Relaxed surfaces of GdHBr (R-3m)

Miller indices refer to the conventional cell with roughly a = 3.9 Å, c = 29.1 Å. A slab's termination, or an adsorbate's site, needn't be the most stable one. Unless it was free, the lattice is the bulk crystal's, which may come from another functional.

A (0001) slab (4 Br, 4 Gd and 4 H atoms), relaxed in r2SCAN+rVV10:
12
Lattice="3.8592 0 0 -1.9296 3.3421 0 0 0 31.6259" pbc="T T F"
Br 0 0 7.69
Gd 1.93 1.114 9.571
H 0 2.228 10.099
H 1.93 1.114 11.805
Gd 0 2.228 12.334
Br 0 0 14.215
Br 0 2.228 17.411
Gd 0 0 19.292
H 1.93 1.114 19.82
H 0 0 21.526
Gd 1.93 1.114 22.055
Br 0 2.228 23.936
